Relaxed surfaces of AlCu3Zn2Ni2Pt8 (P4/mmm)

Miller indices refer to the conventional cell with roughly a = 5.5 Å, c = 7.1 Å. A slab's termination, or an adsorbate's site, needn't be the most stable one. Unless it was free, the lattice is the bulk crystal's, which may come from another functional.

A (101) slab (6 Al, 18 Cu, 12 Ni, 48 Pt and 12 Zn atoms), relaxed in r2SCAN with the first 32 atoms held:
96
Lattice="5.5732 0 0 0 17.9278 0 0 0 25.1361" pbc="T T F"
Pt 1.392 1.527 11.48
Pt 4.181 1.527 11.48
Cu 0 3.766 11.478
Cu 2.787 3.766 11.478
Pt 1.392 6.006 11.475
Pt 4.181 6.006 11.475
Zn 0 8.248 11.478
Ni 2.787 8.248 11.478
Pt 1.392 10.491 11.48
Pt 4.181 10.491 11.48
Cu 0 12.73 11.478
Cu 2.787 12.73 11.478
Pt 1.392 14.97 11.475
Pt 4.181 14.97 11.475
Zn 0 17.212 11.478
Ni 2.787 17.212 11.478
Al 0 2.034 13.66
Cu 2.787 2.034 13.66
Pt 1.392 4.272 13.659
Pt 4.181 4.272 13.659
Ni 0 6.516 13.66
Zn 2.787 6.516 13.66
Pt 1.392 8.76 13.661
Pt 4.181 8.76 13.661
Al 0 10.998 13.66
Cu 2.787 10.998 13.66
Pt 1.392 13.236 13.659
Pt 4.181 13.236 13.659
Ni 0 15.48 13.66
Zn 2.787 15.48 13.66
Pt 1.392 17.724 13.661
Pt 4.181 17.724 13.661
Zn 0 2.789 7.036
Zn 0 11.753 7.036
Ni 2.787 2.797 7.148
Cu 0 7.301 7.054
Cu 2.787 7.263 7.102
Ni 2.787 11.761 7.148
Cu 2.787 16.227 7.102
Cu 0 16.265 7.054
Pt 1.392 0.586 7.178
Pt 4.181 0.586 7.178
Pt 1.386 5.053 7.193
Pt 4.187 5.053 7.193
Pt 1.392 9.55 7.178
Pt 4.181 9.55 7.178
Pt 1.386 14.017 7.193
Pt 4.187 14.017 7.193
Ni 0 0.997 9.293
Zn 2.787 0.981 9.318
Pt 1.384 3.229 9.306
Pt 4.189 3.229 9.306
Al 0 5.475 9.308
Cu 2.787 5.463 9.327
Pt 1.392 7.683 9.286
Pt 4.181 7.683 9.286
Zn 2.787 9.945 9.318
Ni 0 9.961 9.293
Pt 1.384 12.193 9.306
Pt 4.189 12.193 9.306
Al 0 14.439 9.308
Cu 2.787 14.427 9.327
Pt 1.392 16.647 9.286
Pt 4.181 16.647 9.286
Cu 0 0.329 15.827
Cu 2.787 0.31 15.846
Pt 1.4 2.559 15.838
Pt 4.174 2.559 15.838
Zn 0 4.794 15.829
Pt 1.391 7.054 15.824
Pt 4.182 7.054 15.824
Cu 0 9.293 15.827
Cu 2.787 9.274 15.846
Pt 1.4 11.523 15.838
Pt 4.174 11.523 15.838
Zn 0 13.757 15.829
Pt 1.391 16.018 15.824
Pt 4.182 16.018 15.824
Ni 2.787 4.786 15.85
Ni 2.787 13.75 15.85
Pt 1.388 0.773 17.985
Pt 4.185 0.773 17.985
Ni 0 3.029 18.024
Pt 1.395 5.264 17.977
Pt 4.178 5.264 17.977
Al 0 7.537 17.954
Cu 2.787 7.526 18.033
Pt 1.388 9.737 17.985
Pt 4.185 9.737 17.985
Ni 0 11.993 18.024
Pt 1.395 14.228 17.977
Pt 4.178 14.228 17.977
Al 0 16.501 17.954
Cu 2.787 16.49 18.033
Zn 2.787 3.038 18.128
Zn 2.787 12.002 18.128

A (201) slab (4 Al, 12 Cu, 8 Ni, 32 Pt and 8 Zn atoms, net moment 0.1 μB), relaxed in r2SCAN with the first 28 atoms held:
64
Lattice="5.5732 0 0 0 15.1071 0 0 0 24.5782" pbc="T T F"
Ni 0 0.179 10.346
Zn 2.787 0.179 10.346
Zn 0 7.732 10.346
Ni 2.787 7.732 10.346
Pt 1.392 5.585 10.991
Pt 4.181 5.585 10.991
Pt 1.392 13.138 10.993
Pt 4.181 13.138 10.993
Cu 0 3.442 11.641
Cu 2.787 3.442 11.641
Al 0 10.995 11.641
Cu 2.787 10.995 11.641
Pt 1.392 1.298 12.29
Pt 4.181 1.298 12.29
Pt 1.392 8.853 12.288
Pt 4.181 8.853 12.288
Ni 0 6.704 12.936
Zn 2.787 6.704 12.936
Zn 0 14.258 12.936
Ni 2.787 14.258 12.936
Pt 1.392 4.556 13.583
Pt 4.181 4.556 13.583
Pt 1.392 12.11 13.581
Pt 4.181 12.11 13.581
Al 0 2.414 14.231
Cu 2.787 2.414 14.231
Cu 0 9.967 14.231
Cu 2.787 9.967 14.231
Pt 1.388 3.308 7.254
Pt 4.185 3.308 7.254
Zn 0 1.159 7.679
Ni 2.787 1.193 7.815
Zn 2.787 8.747 7.87
Ni 0 8.698 7.973
Pt 1.411 6.63 8.412
Pt 4.163 6.63 8.412
Pt 1.387 14.228 8.443
Pt 4.186 14.228 8.443
Al 0 4.528 9.022
Cu 0 12.054 8.959
Cu 2.787 12.055 9.002
Cu 2.787 4.499 9.055
Pt 1.383 2.327 9.742
Pt 4.191 2.327 9.742
Pt 1.399 9.972 9.674
Pt 4.174 9.972 9.674
Pt 1.395 7.804 14.826
Pt 4.178 7.804 14.826
Pt 1.397 0.189 14.894
Pt 4.176 0.189 14.894
Ni 2.787 5.644 15.585
Zn 0 5.654 15.618
Ni 0 13.217 15.554
Zn 2.787 13.258 15.668
Pt 1.384 3.508 16.134
Pt 4.189 3.508 16.134
Pt 1.393 11.092 16.135
Pt 4.18 11.092 16.135
Cu 2.787 1.443 16.627
Cu 0 1.4 16.685
Al 0 9.033 16.734
Cu 2.787 9.067 16.818
Pt 1.385 7.013 17.368
Pt 4.189 7.013 17.368

A (110) slab (6 Al, 18 Cu, 12 Ni, 48 Pt and 12 Zn atoms), relaxed in r2SCAN with the first 32 atoms held:
96
Lattice="7.8816 0 0 0 14.0416 0 0 0 24.0735" pbc="T T F"
Cu 1.97 0 11.052
Cu 5.911 0 11.052
Pt 0 1.752 11.054
Pt 3.941 1.752 11.051
Ni 1.97 3.51 11.052
Ni 5.911 3.51 11.052
Pt 0 5.268 11.054
Pt 3.941 5.268 11.051
Cu 1.97 7.021 11.052
Cu 5.911 7.021 11.052
Pt 0 8.773 11.054
Pt 3.941 8.773 11.051
Ni 1.97 10.531 11.052
Ni 5.911 10.531 11.052
Pt 0 12.289 11.054
Pt 3.941 12.289 11.051
Al 0 0 13.023
Cu 3.941 0 13.023
Pt 1.969 1.752 13.023
Pt 5.913 1.752 13.023
Zn 0 3.51 13.023
Zn 3.941 3.51 13.023
Pt 1.969 5.268 13.023
Pt 5.913 5.268 13.023
Al 0 7.021 13.023
Cu 3.941 7.021 13.023
Pt 1.969 8.773 13.023
Pt 5.913 8.773 13.023
Zn 0 10.531 13.023
Zn 3.941 10.531 13.023
Pt 1.969 12.289 13.023
Pt 5.913 12.289 13.023
Cu 1.65 0 7.068
Cu 6.232 0 7.068
Cu 1.65 7.021 7.068
Cu 6.232 7.021 7.068
Pt 3.941 1.428 7.164
Pt 0 2.091 7.164
Ni 2.224 3.51 7.199
Ni 5.658 3.51 7.199
Pt 0 4.929 7.164
Pt 3.941 5.593 7.164
Pt 3.941 8.449 7.164
Pt 0 9.112 7.164
Ni 2.224 10.531 7.199
Ni 5.658 10.531 7.199
Pt 0 11.95 7.164
Pt 3.941 12.614 7.164
Cu 0 0 8.984
Cu 0 7.021 8.984
Pt 1.973 1.733 9.058
Pt 5.908 1.733 9.058
Zn 3.941 3.51 9.083
Pt 1.973 5.288 9.058
Pt 5.908 5.288 9.058
Pt 1.973 8.754 9.058
Pt 5.908 8.754 9.058
Zn 3.941 10.531 9.083
Pt 1.973 12.308 9.058
Pt 5.908 12.308 9.058
Al 3.941 0 9.2
Zn 0 3.51 9.233
Al 3.941 7.021 9.2
Zn 0 10.531 9.233
Cu 1.969 0 14.972
Cu 5.913 0 14.972
Pt 0 1.759 14.994
Pt 3.941 1.778 14.971
Ni 1.957 3.51 15.025
Ni 5.925 3.51 15.025
Pt 3.941 5.243 14.971
Pt 0 5.262 14.994
Cu 1.969 7.021 14.972
Cu 5.913 7.021 14.972
Pt 0 8.78 14.994
Pt 3.941 8.798 14.971
Ni 1.957 10.531 15.025
Ni 5.925 10.531 15.025
Pt 0 12.283 14.994
Pt 3.941 12.264 14.971
Al 3.941 0 16.881
Pt 1.995 1.717 16.905
Pt 5.887 1.717 16.905
Pt 1.995 5.304 16.905
Pt 5.887 5.304 16.905
Al 3.941 7.021 16.881
Pt 1.995 8.738 16.905
Pt 5.887 8.738 16.905
Pt 1.995 12.325 16.905
Pt 5.887 12.325 16.905
Cu 0 0 16.953
Zn 0 3.51 17.038
Zn 3.941 3.51 17.009
Cu 0 7.021 16.953
Zn 0 10.531 17.038
Zn 3.941 10.531 17.009

A (100) slab (4 Al, 12 Cu, 8 Ni, 32 Pt and 8 Zn atoms), relaxed in r2SCAN:
64
Lattice="5.5732 0 0 0 14.0416 0 0 0 25.3663" pbc="T T F"
Zn 2.787 3.406 7.217
Cu 0 6.984 7.234
Ni 0 3.406 7.347
Cu 2.787 7.005 7.306
Pt 1.407 1.674 8.54
Pt 4.166 1.674 8.54
Pt 1.4 5.203 8.45
Pt 4.173 5.203 8.45
Pt 1.383 8.751 8.504
Pt 4.19 8.751 8.504
Pt 1.394 12.478 8.626
Pt 4.179 12.478 8.626
Zn 0 10.603 9.733
Ni 2.787 10.605 9.788
Zn 0 3.439 9.935
Ni 2.787 3.445 9.875
Al 0 7.022 9.854
Cu 2.787 7.019 9.879
Al 0 0.044 9.973
Cu 2.787 0.042 10.019
Pt 1.396 5.256 11.243
Pt 4.177 5.256 11.243
Pt 1.389 8.853 11.232
Pt 4.184 8.853 11.232
Pt 1.393 1.733 11.382
Pt 4.18 1.733 11.382
Pt 1.386 12.298 11.354
Pt 4.187 12.298 11.354
Cu 0 7.023 12.597
Cu 2.787 7.025 12.595
Ni 0 3.521 12.668
Zn 2.787 3.521 12.664
Ni 0 10.553 12.674
Zn 2.787 10.554 12.676
Cu 0 0.017 12.791
Cu 2.787 0.02 12.793
Pt 1.385 5.238 14.018
Pt 4.188 5.238 14.018
Pt 1.393 8.774 13.975
Pt 4.18 8.774 13.975
Pt 1.388 1.858 14.141
Pt 4.185 1.858 14.141
Pt 1.396 12.271 14.124
Pt 4.177 12.271 14.124
Cu 2.787 7.06 15.299
Al 0 7.063 15.35
Zn 0 10.457 15.432
Al 0 0.002 15.508
Cu 2.787 -0.001 15.481
Ni 2.787 10.459 15.495
Ni 2.787 3.592 15.618
Zn 0 3.59 15.684
Pt 1.394 5.502 16.742
Pt 4.179 5.502 16.742
Pt 1.407 8.664 16.817
Pt 4.167 8.664 16.817
Pt 1.383 1.715 16.869
Pt 4.19 1.715 16.869
Pt 1.4 12.218 16.914
Pt 4.173 12.218 16.914
Ni 0 10.405 17.998
Zn 2.787 10.407 18.131
Cu 0 13.991 18.138
Cu 2.787 14.012 18.065
